Relaxed surfaces of Fe7Al (I4/mmm)

Miller indices refer to the conventional cell with roughly a = 4.1 Å, c = 11.5 Å. A slab's termination, or an adsorbate's site, needn't be the most stable one. Unless it was free, the lattice is the bulk crystal's, which may come from another functional.

A (100) slab (5 Al and 35 Fe atoms, net moment 91.6 μB), relaxed in r2SCAN:
40
Lattice="4.0672 0 0 0 11.4726 0 0 0 22.2743" pbc="T T F"
Fe 2.034 1.477 7.039
Al 0 5.736 6.976
Fe 2.034 9.996 7.039
Fe 0 2.908 7.083
Fe 2.034 4.264 7.129
Fe 2.034 7.209 7.129
Fe 0 8.565 7.083
Fe 0 0 7.188
Al 2.034 0 9.104
Fe 0 1.477 9.097
Fe 2.034 2.841 9.085
Fe 0 4.272 9.091
Fe 2.034 5.736 9.109
Fe 0 7.2 9.091
Fe 2.034 8.631 9.085
Fe 0 9.995 9.097
Fe 0 0 11.137
Fe 2.034 1.48 11.137
Fe 0 2.898 11.137
Fe 2.034 4.259 11.137
Al 0 5.736 11.137
Fe 2.034 7.213 11.137
Fe 0 8.574 11.137
Fe 2.034 9.993 11.137
Al 2.034 0 13.171
Fe 0 1.477 13.178
Fe 2.034 2.841 13.189
Fe 0 4.272 13.183
Fe 2.034 5.736 13.165
Fe 0 7.2 13.183
Fe 2.034 8.631 13.189
Fe 0 9.995 13.178
Fe 0 0 15.086
Fe 2.034 4.264 15.145
Fe 2.034 7.209 15.145
Fe 2.034 1.477 15.236
Fe 0 2.908 15.191
Fe 0 8.565 15.191
Fe 2.034 9.996 15.236
Al 0 5.736 15.298

A (100) slab with H added as an adsorbate (10 Al, 70 Fe and 1 H atoms, net moment 182.3 μB), relaxed in r2SCAN with the first 48 atoms held:
81
Lattice="8.1343 0 0 0 11.4726 0 0 0 22.2743" pbc="T T F"
Al 0 5.736 5.726
Al 4.067 5.736 5.726
Fe 2.034 1.477 5.789
Fe 6.101 1.477 5.789
Fe 0 2.908 5.833
Fe 4.067 2.908 5.833
Fe 0 8.565 5.833
Fe 4.067 8.565 5.833
Fe 2.034 9.996 5.789
Fe 6.101 9.996 5.789
Fe 0 0 5.938
Fe 4.067 0 5.938
Fe 2.034 4.264 5.879
Fe 6.101 4.264 5.879
Fe 2.034 7.209 5.879
Fe 6.101 7.209 5.879
Fe 0 1.477 7.847
Fe 4.067 1.477 7.847
Fe 2.034 2.841 7.835
Fe 6.101 2.841 7.835
Fe 0 4.272 7.841
Fe 4.067 4.272 7.841
Fe 0 7.2 7.841
Fe 4.067 7.2 7.841
Fe 2.034 8.631 7.835
Fe 6.101 8.631 7.835
Fe 0 9.995 7.847
Fe 4.067 9.995 7.847
Al 2.034 0 7.854
Al 6.101 0 7.854
Fe 2.034 5.736 7.859
Fe 6.101 5.736 7.859
Fe 0 0 9.887
Fe 4.067 0 9.887
Fe 2.034 1.48 9.887
Fe 6.101 1.48 9.887
Fe 0 2.898 9.887
Fe 4.067 2.898 9.887
Fe 2.034 4.259 9.887
Fe 6.101 4.259 9.887
Al 0 5.736 9.887
Al 4.067 5.736 9.887
Fe 2.034 7.213 9.887
Fe 6.101 7.213 9.887
Fe 0 8.574 9.887
Fe 4.067 8.574 9.887
Fe 2.034 9.993 9.887
Fe 6.101 9.993 9.887
Al 2.04 0 11.911
Al 6.105 0 11.924
Fe 0 1.474 11.92
Fe 4.07 1.476 11.926
Fe 2.035 2.833 11.947
Fe 6.102 2.84 11.938
Fe 0.005 4.272 11.931
Fe 4.066 4.274 11.934
Fe 2.034 5.736 11.915
Fe 6.102 5.736 11.914
Fe 0.005 7.201 11.931
Fe 4.066 7.199 11.934
Fe 2.035 8.64 11.947
Fe 6.102 8.633 11.938
Fe 0 9.998 11.92
Fe 4.07 9.997 11.926
Fe 4.097 0 13.836
Fe 0.018 0 13.852
Fe 0.003 2.911 13.941
Fe 4.065 2.904 13.942
Fe 2.037 4.261 13.895
Fe 6.101 4.264 13.892
Fe 2.037 7.211 13.895
Fe 6.101 7.208 13.892
Fe 0.003 8.561 13.941
Fe 4.065 8.569 13.942
Fe 2.022 1.469 14.006
Fe 6.106 1.483 13.978
Al 0.003 5.736 14.044
Fe 2.022 10.004 14.006
Fe 6.106 9.99 13.978
Al 4.067 5.736 14.053
H 1.507 0 14.91

A (100) slab with H added as an adsorbate (10 Al, 70 Fe and 1 H atoms, net moment 182.4 μB), relaxed in r2SCAN with the first 48 atoms held:
81
Lattice="8.1343 0 0 0 11.4726 0 0 0 22.2743" pbc="T T F"
Al 0 5.736 5.726
Al 4.067 5.736 5.726
Fe 2.034 1.477 5.789
Fe 6.101 1.477 5.789
Fe 0 2.908 5.833
Fe 4.067 2.908 5.833
Fe 0 8.565 5.833
Fe 4.067 8.565 5.833
Fe 2.034 9.996 5.789
Fe 6.101 9.996 5.789
Fe 0 0 5.938
Fe 4.067 0 5.938
Fe 2.034 4.264 5.879
Fe 6.101 4.264 5.879
Fe 2.034 7.209 5.879
Fe 6.101 7.209 5.879
Fe 0 1.477 7.847
Fe 4.067 1.477 7.847
Fe 2.034 2.841 7.835
Fe 6.101 2.841 7.835
Fe 0 4.272 7.841
Fe 4.067 4.272 7.841
Fe 0 7.2 7.841
Fe 4.067 7.2 7.841
Fe 2.034 8.631 7.835
Fe 6.101 8.631 7.835
Fe 0 9.995 7.847
Fe 4.067 9.995 7.847
Al 2.034 0 7.854
Al 6.101 0 7.854
Fe 2.034 5.736 7.859
Fe 6.101 5.736 7.859
Fe 0 0 9.887
Fe 4.067 0 9.887
Fe 2.034 1.48 9.887
Fe 6.101 1.48 9.887
Fe 0 2.898 9.887
Fe 4.067 2.898 9.887
Fe 2.034 4.259 9.887
Fe 6.101 4.259 9.887
Al 0 5.736 9.887
Al 4.067 5.736 9.887
Fe 2.034 7.213 9.887
Fe 6.101 7.213 9.887
Fe 0 8.574 9.887
Fe 4.067 8.574 9.887
Fe 2.034 9.993 9.887
Fe 6.101 9.993 9.887
Fe 4.065 1.48 11.927
Fe 8.133 1.471 11.909
Fe 2.035 2.843 11.933
Fe 6.101 2.837 11.94
Fe 0 4.264 11.944
Fe 4.068 4.277 11.938
Fe 2.033 5.737 11.91
Fe 6.103 5.737 11.915
Fe 0.002 7.199 11.935
Fe 4.069 7.198 11.933
Fe 2.031 8.634 11.94
Fe 6.105 8.634 11.94
Fe 0 10.006 11.929
Fe 4.068 9.993 11.927
Al 2.039 11.47 11.919
Al 6.098 11.471 11.92
Fe 4.07 0.002 13.834
Fe 0.015 0.001 13.856
Fe 4.061 2.912 13.943
Fe 2.039 4.277 13.886
Fe 6.104 4.266 13.887
Fe 2.032 7.209 13.894
Fe 6.11 7.213 13.896
Fe 0.004 8.576 13.94
Fe 4.071 8.56 13.938
Fe 2.029 1.476 13.97
Fe 6.079 1.479 13.977
Fe 0.017 2.909 13.974
Fe 2.04 9.993 13.988
Fe 6.108 9.998 13.985
Al 0.001 5.733 14.052
Al 4.073 5.744 14.058
H 0.446 1.403 14.869

A (100) slab with CH3 added as an adsorbate (10 Al, 1 C, 70 Fe and 3 H atoms, net moment 182.2 μB), relaxed in r2SCAN with the first 48 atoms held:
84
Lattice="8.1343 0 0 0 11.4726 0 0 0 22.2743" pbc="T T F"
Al 0 5.736 5.726
Al 4.067 5.736 5.726
Fe 2.034 1.477 5.789
Fe 6.101 1.477 5.789
Fe 0 2.908 5.833
Fe 4.067 2.908 5.833
Fe 0 8.565 5.833
Fe 4.067 8.565 5.833
Fe 2.034 9.996 5.789
Fe 6.101 9.996 5.789
Fe 0 0 5.938
Fe 4.067 0 5.938
Fe 2.034 4.264 5.879
Fe 6.101 4.264 5.879
Fe 2.034 7.209 5.879
Fe 6.101 7.209 5.879
Fe 0 1.477 7.847
Fe 4.067 1.477 7.847
Fe 2.034 2.841 7.835
Fe 6.101 2.841 7.835
Fe 0 4.272 7.841
Fe 4.067 4.272 7.841
Fe 0 7.2 7.841
Fe 4.067 7.2 7.841
Fe 2.034 8.631 7.835
Fe 6.101 8.631 7.835
Fe 0 9.995 7.847
Fe 4.067 9.995 7.847
Al 2.034 0 7.854
Al 6.101 0 7.854
Fe 2.034 5.736 7.859
Fe 6.101 5.736 7.859
Fe 0 0 9.887
Fe 4.067 0 9.887
Fe 2.034 1.48 9.887
Fe 6.101 1.48 9.887
Fe 0 2.898 9.887
Fe 4.067 2.898 9.887
Fe 2.034 4.259 9.887
Fe 6.101 4.259 9.887
Al 0 5.736 9.887
Al 4.067 5.736 9.887
Fe 2.034 7.213 9.887
Fe 6.101 7.213 9.887
Fe 0 8.574 9.887
Fe 4.067 8.574 9.887
Fe 2.034 9.993 9.887
Fe 6.101 9.993 9.887
Al 2.042 0 11.922
Al 6.106 0 11.925
Fe 0.001 1.47 11.925
Fe 4.07 1.477 11.922
Fe 2.035 2.832 11.947
Fe 6.103 2.841 11.934
Fe 0.007 4.275 11.927
Fe 4.064 4.273 11.935
Fe 2.035 5.736 11.918
Fe 6.101 5.736 11.914
Fe 0.007 7.197 11.927
Fe 4.064 7.2 11.935
Fe 2.035 8.641 11.947
Fe 6.103 8.631 11.934
Fe 0.001 10.003 11.925
Fe 4.07 9.996 11.922
Fe 4.121 0 13.821
Fe 0.01 0 13.878
Fe 0.002 2.926 13.91
Fe 4.061 2.902 13.937
Fe 2.038 4.259 13.904
Fe 6.096 4.268 13.893
Fe 2.038 7.214 13.904
Fe 6.096 7.204 13.893
Fe 0.002 8.547 13.91
Fe 4.061 8.57 13.937
Fe 2.016 1.455 14.02
Fe 6.107 1.492 13.976
Al 0.003 5.736 14.046
Fe 2.016 10.018 14.02
Fe 6.107 9.981 13.976
Al 4.063 5.736 14.052
C 1.51 0 15.604
H 2.059 0.866 16.034
H 2.056 10.605 16.034
H 0.529 0.002 16.097

A (100) slab (10 Al and 70 Fe atoms, net moment 182.3 μB), relaxed in r2SCAN with the first 48 atoms held:
80
Lattice="8.1343 0 0 0 11.4726 0 0 0 22.2743" pbc="T T F"
Al 0 5.736 5.726
Al 4.067 5.736 5.726
Fe 2.034 1.477 5.789
Fe 6.101 1.477 5.789
Fe 0 2.908 5.833
Fe 4.067 2.908 5.833
Fe 0 8.565 5.833
Fe 4.067 8.565 5.833
Fe 2.034 9.996 5.789
Fe 6.101 9.996 5.789
Fe 0 0 5.938
Fe 4.067 0 5.938
Fe 2.034 4.264 5.879
Fe 6.101 4.264 5.879
Fe 2.034 7.209 5.879
Fe 6.101 7.209 5.879
Fe 0 1.477 7.847
Fe 4.067 1.477 7.847
Fe 2.034 2.841 7.835
Fe 6.101 2.841 7.835
Fe 0 4.272 7.841
Fe 4.067 4.272 7.841
Fe 0 7.2 7.841
Fe 4.067 7.2 7.841
Fe 2.034 8.631 7.835
Fe 6.101 8.631 7.835
Fe 0 9.995 7.847
Fe 4.067 9.995 7.847
Al 2.034 0 7.854
Al 6.101 0 7.854
Fe 2.034 5.736 7.859
Fe 6.101 5.736 7.859
Fe 0 0 9.887
Fe 4.067 0 9.887
Fe 2.034 1.48 9.887
Fe 6.101 1.48 9.887
Fe 0 2.898 9.887
Fe 4.067 2.898 9.887
Fe 2.034 4.259 9.887
Fe 6.101 4.259 9.887
Al 0 5.736 9.887
Al 4.067 5.736 9.887
Fe 2.034 7.213 9.887
Fe 6.101 7.213 9.887
Fe 0 8.574 9.887
Fe 4.067 8.574 9.887
Fe 2.034 9.993 9.887
Fe 6.101 9.993 9.887
Al 2.034 0 11.92
Al 6.099 0 11.919
Fe 0 1.475 11.926
Fe 4.067 1.476 11.925
Fe 2.034 2.841 11.94
Fe 6.101 2.841 11.938
Fe 0 4.274 11.931
Fe 4.067 4.273 11.933
Fe 2.033 5.736 11.916
Fe 6.101 5.736 11.916
Fe 0 7.199 11.931
Fe 4.067 7.199 11.933
Fe 2.034 8.632 11.94
Fe 6.101 8.631 11.938
Fe 0 9.997 11.926
Fe 4.067 9.997 11.925
Fe 4.069 0 13.832
Fe 8.133 0 13.834
Fe 0.001 2.91 13.936
Fe 4.066 2.905 13.939
Fe 2.035 4.262 13.896
Fe 6.099 4.26 13.895
Fe 2.035 7.21 13.896
Fe 6.099 7.212 13.895
Fe 0.001 8.562 13.936
Fe 4.066 8.568 13.939
Fe 2.033 1.478 13.982
Fe 6.102 1.477 13.981
Al 4.067 5.736 14.044
Al 8.133 5.736 14.043
Fe 2.033 9.995 13.982
Fe 6.102 9.995 13.981
